Relaxed structures from a DFT study of the aqueous cleavage of the Sc-N bond of Sc(OH)2(H2O)-NHSc(OH)2(H2O) (a cluster model of ScN) by H2O2 (keeping its O-O bond); 3 further explicit waters

They can include metastable forms and fragments. Learned potentials proposed many of the starting structures.

The reactants' complex (17 H, 1 N, 11 O and 2 Sc atoms, singlet), relaxed in B3LYP-D4 in a continuum of water:
31
pbc="F F F"
O 1.341 1.691 -2.054
Sc -0.304 2.223 -1.019
O -2.218 2.327 0.143
O -0.304 4.162 -1.269
N 0.481 1.369 0.806
Sc -0.272 -0.694 1.126
O -2.048 0.193 1.561
O -0.21 -2.019 2.626
O -0.688 -1.444 -0.723
O 2.321 -0.657 -1.728
O 1.37 -1.508 -2.404
O -1.469 0.667 -2.034
O 1.902 -1.202 0.875
O 1.809 -3.672 2.094
H 1.583 2.08 -2.907
H -2.332 3.099 0.718
H -0.973 4.771 -0.928
H -2.268 1.501 0.748
H 1.505 1.383 0.813
H -2.849 -0.308 1.765
H -0.928 -2.164 3.257
H 0.188 1.938 1.606
H -1.239 -2.234 -0.824
H 1.951 0.29 -1.888
H 0.594 -1.533 -1.763
H -1.249 -0.224 -1.597
H -2.433 0.76 -1.983
H 2.077 -2.142 1.114
H 2.183 -1.057 -0.066
H 1.495 -4.411 1.553
H 0.984 -3.187 2.382

The products' complex (17 H, 1 N, 11 O and 2 Sc atoms, singlet), relaxed in B3LYP-D4 in a continuum of water:
31
pbc="F F F"
O 1.728 1.951 1.205
Sc -0.311 1.818 0.979
O -1.223 3.519 1.183
O -0.403 0.753 2.72
N -1.998 0.449 0.243
Sc 1.452 -1.762 0.398
O 2.437 -3.436 0.384
O 0.976 -1.338 2.441
O -0.419 -2.019 -0.281
O 2.054 -0.381 -0.979
O 2.829 -0.09 0.24
O -0.926 -1.603 -2.863
O 0.295 1.621 -1.114
O -1.542 1.022 -2.977
H 2.397 0.791 0.641
H -1.029 4.307 1.706
H -1.267 0.548 3.106
H 0.397 -0.479 2.607
H -2.446 0.752 -0.625
H 2.953 -3.881 -0.301
H 1.692 -1.331 3.096
H -0.894 -2.824 -0.027
H -1.57 -0.473 0.056
H -2.741 0.307 0.931
H -0.38 1.453 -1.826
H -1.635 -2.215 -3.109
H -0.745 -1.782 -1.893
H 2.046 2.041 2.115
H 0.969 0.886 -1.181
H -1.366 0.043 -3.01
H -1.33 1.351 -3.863

An intermediate (17 H, 1 N, 11 O and 2 Sc atoms, singlet), relaxed in B3LYP-D4 in a continuum of water:
31
pbc="F F F"
O 0.936 2.277 2.476
Sc 0.453 2.442 0.342
O -1.483 2.214 0.815
O 0.008 2.439 -1.795
N 1.329 0.492 -0.016
Sc -0.118 -1.066 -0.654
O 1.197 -2.589 -0.705
O -0.309 0.003 -2.398
O -1.593 -2.602 -1.451
O -1.989 -0.267 0.316
O -1.064 -1.021 1.175
O -0.117 -4.835 -1.099
O 1.439 4.137 0.204
O -0.424 0.246 3.428
H 0.479 1.496 2.918
H -2.197 2.781 0.492
H 0.64 2.859 -2.396
H -0.146 1.469 -2.137
H 1.823 0.155 0.816
H 2.139 -2.502 -0.508
H -1.051 -0.177 -2.992
H 0.156 -5.259 -1.925
H -2.486 -2.6 -1.073
H 2.042 0.555 -0.75
H -1.837 0.719 0.56
H -1.248 -3.529 -1.369
H 0.538 -4.088 -0.95
H 1.868 2.25 2.744
H 1.621 4.634 -0.605
H 0.079 -0.399 3.948
H -0.684 -0.234 2.589

An intermediate (17 H, 1 N, 11 O and 2 Sc atoms, singlet), relaxed in B3LYP-D4 in a continuum of water:
31
pbc="F F F"
O -3.293 2.697 1.508
Sc -1.818 1.857 0.519
O -2.406 1.601 -1.426
O -0.532 1.521 2.369
N -1.595 -0.329 0.576
Sc 0.357 -0.909 -0.235
O 1.198 -0.35 1.543
O -0.669 -0.23 -2.074
O 0.116 -2.882 -0.089
O 1.394 1.165 -0.715
O 2.491 1.42 0.189
O -0.264 3.006 -0.166
O 2.105 -1.471 -1.519
O 2.196 -4.134 -1.118
H -4.057 3.158 1.136
H -3.281 1.224 -1.598
H 0.172 0.832 2.172
H 1.494 -0.996 2.199
H -2.349 -0.763 0.036
H -0.059 2.301 2.699
H -0.126 0.048 -2.827
H -1.675 -0.708 1.524
H -0.63 -3.285 0.376
H 0.744 1.959 -0.522
H 2.233 0.794 0.931
H -1.366 0.502 -1.918
H 0.175 3.602 0.457
H 2.909 -0.931 -1.511
H 2.377 -2.423 -1.452
H 1.366 -3.834 -0.645
H 2.794 -4.442 -0.421

An intermediate (17 H, 1 N, 11 O and 2 Sc atoms, singlet), relaxed in B3LYP-D4 in a continuum of water:
31
pbc="F F F"
O -0.405 0.505 2.273
Sc 0.749 1.561 0.654
O -1.299 2.134 0.122
O 1.34 2.705 -0.882
N 1.016 -0.386 -0.216
Sc -0.892 -1.526 -0.6
O 0.106 -2.98 0.793
O -0.585 -0.676 -2.633
O -1.737 -3.109 -1.466
O -2.367 -0.149 -0.258
O -2.059 -0.914 0.974
O 1.059 -1.739 2.978
O 2.072 2.046 2.026
O 0.17 1.824 -3.078
H -1.165 -0.047 1.834
H -1.387 2.669 -0.682
H 2.259 2.98 -1.01
H -0.328 0.281 -2.794
H 1.618 -0.944 0.395
H 0.486 -2.594 1.631
H -1.261 -0.894 -3.292
H 0.614 -0.873 2.825
H -1.299 -3.903 -1.799
H 1.534 -0.296 -1.095
H -1.811 1.251 -0.053
H 2.007 -1.551 2.903
H -0.444 -3.732 1.064
H -0.792 1.032 2.989
H 2.757 2.717 1.901
H -0.581 2.414 -3.243
H 0.626 2.196 -2.262

A reactant or product on its own (5 H, 5 O and 1 Sc atoms, singlet), relaxed in B3LYP-D4 in a continuum of water:
11
pbc="F F F"
O 0.171 1.525 1.429
O 0.977 1.977 0.281
Sc 0.285 0.159 -0.319
O -0.373 0.342 -2.141
O -1.428 -0.855 0.594
O 1.759 -1.116 -0.266
H 0.829 1.348 2.128
H -0.948 1.018 -2.525
H -1.488 -0.959 1.558
H 1.991 -1.763 -0.946
H -1.775 -1.676 0.207
